Relaxed surfaces of La2Ti3O9 (P-3c1)

Miller indices refer to the conventional cell with roughly a = 5.5 Å, c = 13.4 Å. A slab's termination, or an adsorbate's site, needn't be the most stable one. Unless it was free, the lattice is the bulk crystal's, which may come from another functional.

A (10-10) slab (12 La, 54 O and 18 Ti atoms), relaxed in r2SCAN:
84
Lattice="5.4841 0 0 0 13.4013 0 0 0 29.5807" pbc="T T F"
O 5.357 3.348 7.393
O 0.127 10.048 7.393
La 0.033 1.34 8.511
La 5.451 8.041 8.511
O 2.384 1.287 8.578
O 3.1 7.988 8.578
Ti 0.114 4.535 8.661
O 1.428 5.83 8.707
Ti 5.371 11.235 8.661
O 4.057 12.531 8.707
O 4.289 5.668 9.325
O 1.195 12.369 9.325
Ti 2.745 0.108 9.819
Ti 2.739 6.809 9.819
O 0.292 3.366 10.042
O 5.192 10.066 10.042
O 4.32 1.04 10.596
O 1.164 7.74 10.596
O 1.422 0.95 11.118
O 4.062 7.651 11.118
Ti 5.483 2.282 11.69
O 2.401 5.641 11.711
La 5.467 5.597 11.67
Ti 0.001 8.983 11.69
La 0.017 12.298 11.67
O 3.083 12.342 11.711
O 4.056 3.371 12.232
O 1.428 10.072 12.232
O 1.308 3.274 12.591
O 4.177 9.975 12.591
O 5.18 1.028 13.149
O 0.304 7.729 13.149
La 2.729 1.142 13.175
Ti 2.724 4.414 13.188
La 2.755 7.843 13.175
Ti 2.76 11.114 13.188
O 4.194 5.697 13.728
O 1.29 12.398 13.728
O 1.531 5.649 14.225
O 3.954 12.349 14.225
Ti 0 0 14.79
O 2.941 3.35 14.79
Ti 0 6.701 14.79
O 2.543 10.051 14.79
O 1.531 1.052 15.355
O 3.954 7.753 15.355
O 4.194 1.003 15.853
O 1.29 7.704 15.853
Ti 2.724 2.287 16.393
La 2.729 5.558 16.405
O 5.18 5.673 16.432
Ti 2.76 8.988 16.393
La 2.755 12.259 16.405
O 0.304 12.373 16.432
O 1.308 3.427 16.989
O 4.177 10.127 16.989
O 4.056 3.33 17.348
O 1.428 10.03 17.348
O 2.401 1.059 17.87
La 5.467 1.103 17.911
Ti 5.483 4.418 17.891
La 0.017 7.804 17.911
O 3.083 7.76 17.87
Ti 0.001 11.119 17.891
O 1.422 5.75 18.463
O 4.062 12.451 18.463
O 4.32 5.661 18.984
O 1.164 12.361 18.984
O 0.292 3.335 19.539
O 5.192 10.036 19.539
Ti 2.745 6.592 19.761
Ti 2.739 13.293 19.761
O 4.289 1.033 20.255
O 1.195 7.733 20.255
O 1.428 0.87 20.873
Ti 0.114 2.166 20.92
O 4.057 7.571 20.873
Ti 5.371 8.867 20.92
O 2.384 5.413 21.003
O 3.1 12.114 21.003
La 0.033 5.36 21.07
La 5.451 12.061 21.07
O 5.357 3.353 22.188
O 0.127 10.054 22.188

A (11-20) slab (16 La, 72 O and 24 Ti atoms), relaxed in r2SCAN:
112
Lattice="9.4988 0 0 0 13.4013 0 0 0 26.4308" pbc="T T F"
O 8.409 1.181 8.031
O 1.09 5.52 8.031
O 4.169 0.827 8.129
O 5.33 5.873 8.129
O 7.192 9.803 8.09
O 2.306 10.299 8.09
O 4.749 3.35 8.884
O 1.662 0.954 9.012
O 7.837 5.747 9.012
O 4.749 10.051 8.987
Ti 9.365 0.257 9.127
La 6.325 1.168 9.116
La 3.174 5.533 9.116
Ti 0.134 6.443 9.127
La 6.376 7.862 9.068
La 3.123 12.24 9.068
Ti 3.278 2.058 9.188
Ti 6.221 4.642 9.188
Ti 3.004 9.164 9.203
Ti 6.495 10.938 9.203
O 1.739 7.688 9.341
O 7.76 12.414 9.341
O 7.237 3.206 10.182
O 2.262 3.495 10.182
O 4.237 7.612 10.154
O 5.262 12.49 10.154
O 8.526 7.91 10.339
O 0.973 12.192 10.339
O 3.781 1.262 10.711
O 5.717 5.438 10.711
O 8.923 0.966 10.756
O 0.576 5.735 10.756
O 2.537 9.932 10.785
O 6.962 10.17 10.785
O 6.435 0.985 11.643
O 3.064 5.716 11.643
Ti 7.842 2.395 11.785
Ti 1.657 4.306 11.785
Ti 4.687 6.821 11.827
Ti 7.991 8.918 11.814
O 0 10.051 11.84
Ti 1.508 11.184 11.814
Ti 4.811 13.281 11.827
La 1.573 1.147 11.888
O 0 3.35 11.863
La 7.926 5.554 11.888
La 1.555 7.861 11.863
La 7.943 12.241 11.863
O 6.408 7.682 11.985
O 3.09 12.42 11.985
O 2.51 3.203 12.964
O 6.989 3.498 12.964
O 8.903 7.623 12.985
O 3.735 7.856 13.047
O 5.764 12.246 13.047
O 0.596 12.479 12.985
O 4.154 0.922 13.446
O 8.484 1.156 13.384
O 1.015 5.545 13.384
O 5.345 5.778 13.446
O 7.259 9.904 13.466
O 2.239 10.198 13.466
O 1.659 0.981 14.446
O 7.84 5.72 14.446
La 6.322 7.847 14.542
La 3.176 12.255 14.542
Ti 9.437 0.12 14.604
La 6.305 1.16 14.568
Ti 3.242 2.218 14.617
O 4.749 3.35 14.591
Ti 6.257 4.483 14.617
La 3.194 5.541 14.568
Ti 0.062 6.58 14.604
Ti 3.092 9.096 14.646
O 4.749 10.051 14.567
Ti 6.406 11.006 14.646
O 1.685 7.685 14.788
O 7.814 12.417 14.788
O 7.287 3.232 15.645
O 2.212 3.469 15.645
O 4.173 7.667 15.675
O 8.531 7.963 15.72
O 0.968 12.139 15.72
O 5.326 12.435 15.675
O 3.777 1.21 16.092
O 5.722 5.491 16.092
O 2.488 9.906 16.249
O 7.011 10.196 16.249
O 8.987 0.911 16.277
O 0.512 5.789 16.277
O 6.488 0.988 17.09
O 3.011 5.713 17.09
Ti 7.753 2.463 17.228
Ti 1.745 4.238 17.228
Ti 8.028 8.759 17.243
Ti 1.471 11.343 17.243
Ti 4.616 6.958 17.303
La 1.575 7.868 17.315
La 7.923 12.234 17.315
Ti 4.883 13.144 17.303
La 1.627 1.162 17.363
O 0 3.35 17.444
La 7.872 5.539 17.363
O 6.411 7.654 17.419
O 3.087 12.448 17.419
O 0 10.051 17.546
O 2.443 3.103 18.34
O 7.056 3.598 18.34
O 8.919 7.528 18.302
O 0.58 12.574 18.302
O 3.66 7.882 18.4
O 5.839 12.22 18.4

A (01-13) slab (16 La, 72 O and 24 Ti atoms), relaxed in r2SCAN with the first 46 atoms held:
112
Lattice="5.4841 0 0 -2.7421 19.5603 0 0 0 29.4865" pbc="T T F"
O 0.281 0.494 12.133
La 2.742 0.361 12.187
O 1.563 10.386 12.238
Ti 2.742 8.777 12.482
O 4.024 7.373 12.596
O -0.178 17.265 12.701
O 1.282 7.597 12.806
Ti 0 6.192 12.92
O 4.306 4.583 13.163
La 0 14.609 13.214
O 3.023 14.475 13.269
O 4.024 1.981 13.532
Ti 2.742 3.46 13.514
O 1.46 4.938 13.497
La 2.742 11.871 13.814
O -0.281 12.004 13.76
O 1.179 2.336 13.865
Ti 0 0.727 14.109
O 1.46 18.883 14.223
O 2.92 9.215 14.328
O -1.282 19.107 14.433
Ti 0 17.702 14.547
La 2.742 6.558 14.841
O 1.179 16.093 14.79
O -0.281 6.425 14.896
Ti 2.742 14.97 15.141
O -1.46 16.448 15.124
O 1.46 13.491 15.159
La 0 3.821 15.441
O 3.023 3.954 15.387
O -1.179 13.846 15.492
Ti 0 12.237 15.736
O 1.282 10.832 15.85
O 5.307 1.164 15.955
O -1.46 11.056 16.06
Ti 2.742 9.652 16.174
O 1.563 8.043 16.417
O 0.281 17.935 16.523
La 2.742 18.068 16.468
O 1.282 5.441 16.786
Ti 0 6.919 16.768
O 4.202 8.397 16.751
O 2.461 15.464 17.014
O 3.921 5.796 17.119
La 0 15.33 17.068
Ti 2.742 4.187 17.363
O 2.922 1.972 7.868
O 2.493 18.877 8.422
La 0.076 19.287 8.481
O -0.067 6.921 8.725
O 0.282 16.792 8.847
La 2.589 16.518 9.144
O 1.273 3.948 9.258
Ti -0.012 5.248 9.333
Ti 2.742 2.777 9.396
O 4.049 4.151 9.549
O 2.57 13.667 9.465
O 1.534 1.144 9.946
O 0.243 10.844 10.027
La 2.633 11.125 10.097
Ti 5.479 0.019 10.195
O 4.186 1.432 10.192
O -1.485 18.081 10.369
La 0.101 8.333 10.523
O 2.469 8.754 10.517
O 1.173 18.441 10.655
Ti -0.067 16.816 10.771
O -1.314 15.415 10.902
O 0.212 5.755 11.101
Ti 2.7 14.143 11.147
O 1.44 15.642 11.093
La 0.018 3.016 11.553
O -1.603 12.571 11.552
O 2.455 2.983 11.701
Ti -0.036 11.432 11.814
O 1.255 12.953 11.841
O -1.277 10.028 12.022
O 1.476 2.797 17.52
Ti 0.035 1.543 17.722
O 0.14 12.669 17.651
O 4.18 3.001 17.769
O 1.215 0.034 18.033
O 2.459 9.932 18.173
La -0.073 10.021 18.206
O 4.129 0.337 18.411
O -1.268 16.975 18.547
Ti 0.021 18.351 18.529
O 0.258 7.307 18.698
La 2.773 7.33 18.762
Ti 2.677 15.51 18.855
O 1.61 17.272 18.961
O 2.493 4.697 19.241
O -1.403 14.393 19.199
O 1.231 14.554 19.312
Ti -0.053 12.98 19.392
La 2.8 1.981 19.603
O -1.31 11.611 19.737
O 0.377 1.863 19.792
Ti 2.616 10.44 19.918
O 4.119 8.944 20.013
O 1.335 11.757 19.961
O -0.276 19.103 20.242
La -2.658 19.039 20.327
O 1.361 9.051 20.379
Ti 0.026 7.552 20.502
O 4.072 6.373 20.825
Ti 2.671 5.02 20.992
O 1.406 6.413 21.054
O 4.006 3.515 21.161
Ti 0.047 2.615 21.468
O 1.557 3.608 21.717
O 5.244 0.966 22.096

A (01-11) slab (12 La, 54 O and 18 Ti atoms), relaxed in r2SCAN with the first 31 atoms held:
84
Lattice="5.4841 0 0 -2.7421 14.218 0 0 0 28.9249" pbc="T T F"
La 0 7.341 12.139
O 2.461 7.485 12.152
O 1.179 0.427 12.297
Ti 2.742 1.586 12.499
O 4.306 2.746 12.701
O 0.281 9.906 12.846
La 2.742 10.05 12.859
O 1.46 2.909 13.16
Ti 0 4.288 13.221
O 4.024 5.486 13.473
O 2.565 12.647 13.618
O 1.282 5.589 13.763
Ti 2.742 6.787 14.015
O -1.282 8.167 14.076
La 0 1.025 14.377
O 3.023 1.169 14.39
O 1.563 8.329 14.535
Ti 0 9.489 14.737
O -1.563 10.648 14.939
O -0.281 3.591 15.084
La 2.742 3.734 15.097
O 1.282 10.811 15.398
Ti 2.742 12.19 15.459
O -1.282 13.389 15.711
O 2.92 6.331 15.856
O 1.46 13.491 16.001
Ti 2.742 0.471 16.253
O 1.282 1.851 16.314
La 2.742 8.928 16.616
O -0.281 9.071 16.628
O 3.921 2.013 16.773
O 1.802 13.296 7.573
O 1.821 1.2 8.016
Ti 0.11 0.336 8.155
O 3 8.541 8.455
La -0.207 8.74 8.612
O 4.343 1.485 8.767
Ti 2.662 2.764 8.898
O 1.168 3.802 8.931
O 4.017 4.076 9.057
O -0.142 11.034 9.193
O 1.279 6.601 9.394
La 0.296 13.393 9.492
Ti -0.049 5.189 9.591
O -2.259 13.871 9.844
O -1.178 6.74 9.948
Ti 2.626 7.774 10.03
O 1.159 9.029 10.502
O 2.471 2.189 10.619
La 0.006 2.155 10.73
O -1.4 9.212 10.889
Ti -0.035 10.6 11.004
O 1.488 11.866 11.184
O 0.159 4.726 11.34
O -1.299 11.898 11.576
O 4.006 0.32 11.704
Ti 2.794 13.092 11.768
Ti 0.047 3.22 16.935
O 1.603 4.29 17.102
O 3.006 11.533 17.335
La 0.004 11.561 17.326
O 4.299 4.481 17.761
Ti 2.748 5.875 17.77
O 1.266 7.029 17.959
O 2.459 0.009 18.13
O 3.983 7.162 18.272
Ti 0.025 8.349 18.496
O 1.395 9.779 18.599
O 0.399 2.592 18.785
La 2.828 2.723 18.846
O -1.167 9.98 18.986
Ti 2.799 11.193 19.43
O 2.338 5.014 19.483
O 1.116 12.261 19.57
La 0.057 5.412 19.736
Ti -0.084 13.779 19.838
O -1.38 12.427 20.094
O 4.122 0.821 20.182
O 0.116 7.942 20.303
Ti 0.057 1.883 20.45
O 1.665 1.048 20.676
La 0.169 10.243 20.868
O 2.454 10.43 21.021
O -0.419 3.504 21.076
